Relaxed crystal structures

Sn5S6 (C2/m), relaxed in r2SCAN+rVV10:
{"group": "C2/m", "cell": {"a": 6.912, "b": 11.819, "c": 6.898, "beta": 108.46}, "sites": [["Sn", "2a", 0, 0, 0], ["Sn", "4g", 0, 0.3348, 0], ["Sn", "4h", 0, 0.164, 0.5], ["S", "4i", 0.2309, 0, 0.7343], ["S", "8j", 0.2372, 0.1715, 0.2404]]}

TlSn4S8 (C2/m), relaxed in r2SCAN+rVV10:
{"group": "C2/m", "cell": {"a": 12.801, "b": 7.395, "c": 9.951, "beta": 129.51}, "sites": [["Tl", "2a", 0, 0, 0], ["Sn", "4h", 0, 0.2532, 0.5], ["Sn", "4i", 0.2539, 0, 0.5059], ["S", "4i", 0.0098, 0, 0.6891], ["S", "4i", 0.4866, 0, 0.305], ["S", "8j", 0.2379, 0.2488, 0.3073]]}

KSn4S8 (C2/m), relaxed in r2SCAN+rVV10:
{"group": "C2/m", "cell": {"a": 12.807, "b": 7.385, "c": 10.008, "beta": 129.13}, "sites": [["K", "2a", 0, 0, 0], ["Sn", "4h", 0, 0.253, 0.5], ["Sn", "4i", 0.255, 0, 0.508], ["S", "4i", 0.0071, 0, 0.6852], ["S", "4i", 0.487, 0, 0.3063], ["S", "8j", 0.2395, 0.2474, 0.3096]]}

InSn2S4 (Cmmm), relaxed in r2SCAN+rVV10:
{"group": "Cmmm", "cell": {"a": 7.962, "b": 10.864, "c": 3.848}, "sites": [["In", "2a", 0, 0, 0], ["Sn", "4f", 0.25, 0.25, 0.5], ["S", "4h", 0.2281, 0, 0.5], ["S", "4i", 0, 0.2479, 0]]}

LiSn4S8 (R-3m), relaxed in r2SCAN+rVV10:
{"group": "R-3m", "cell": {"a": 7.402, "c": 18.412}, "sites": [["Li", "3a", 0, 0, 0], ["Sn", "3b", 0, 0, 0.5], ["Sn", "9d", 0.5, 0, 0.5], ["S", "6c", 0, 0, 0.246], ["S", "18h", 0.1613, 0.8387, 0.086]]}

Na3Sn4S8 (C2/m), relaxed in r2SCAN+rVV10:
{"group": "C2/m", "cell": {"a": 10.901, "b": 11.08, "c": 7.573, "beta": 133.12}, "sites": [["Na", "2a", 0, 0, 0], ["Na", "4e", 0.25, 0.25, 0], ["Sn", "2b", 0, 0.5, 0], ["Sn", "2d", 0, 0.5, 0.5], ["Sn", "4f", 0.25, 0.25, 0.5], ["S", "4g", 0, 0.2637, 0], ["S", "4h", 0, 0.2674, 0.5], ["S", "4i", 0.2626, 0, 0.5151], ["S", "4i", 0.2843, 0, 0.0379]]}

Na3Sn4S8 (C2/m), relaxed in r2SCAN+rVV10:
{"group": "C2/m", "cell": {"a": 13.337, "b": 7.6, "c": 7.089, "beta": 107.94}, "sites": [["Na", "2b", 0, 0.5, 0], ["Na", "4e", 0.25, 0.25, 0], ["Sn", "4h", 0, 0.248, 0.5], ["Sn", "4i", 0.2499, 0, 0.5004], ["S", "4i", 0.8701, 0, 0.2767], ["S", "4i", 0.3715, 0, 0.2696], ["S", "8j", 0.1363, 0.2541, 0.2787]]}

Na3Sn4S8 (P2/m), relaxed in r2SCAN+rVV10:
{"group": "P2/m", "cell": {"a": 7.099, "b": 7.646, "c": 13.069, "beta": 102.91}, "sites": [["Na", "1a", 0, 0, 0], ["Na", "1h", 0.5, 0.5, 0.5], ["Na", "4o", 0.2416, 0.2486, 0.243], ["Sn", "2j", 0.5, 0.2512, 0], ["Sn", "2k", 0, 0.2489, 0.5], ["Sn", "2m", 0.2483, 0, 0.7487], ["Sn", "2n", 0.2487, 0.5, 0.751], ["S", "2m", 0.0933, 0, 0.36], ["S", "2m", 0.3858, 0, 0.1087], ["S", "2n", 0.0946, 0.5, 0.3529], ["S", "2n", 0.407, 0.5, 0.1163], ["S", "4o", 0.1635, 0.2551, 0.877], ["S", "4o", 0.3716, 0.2624, 0.6456]]}
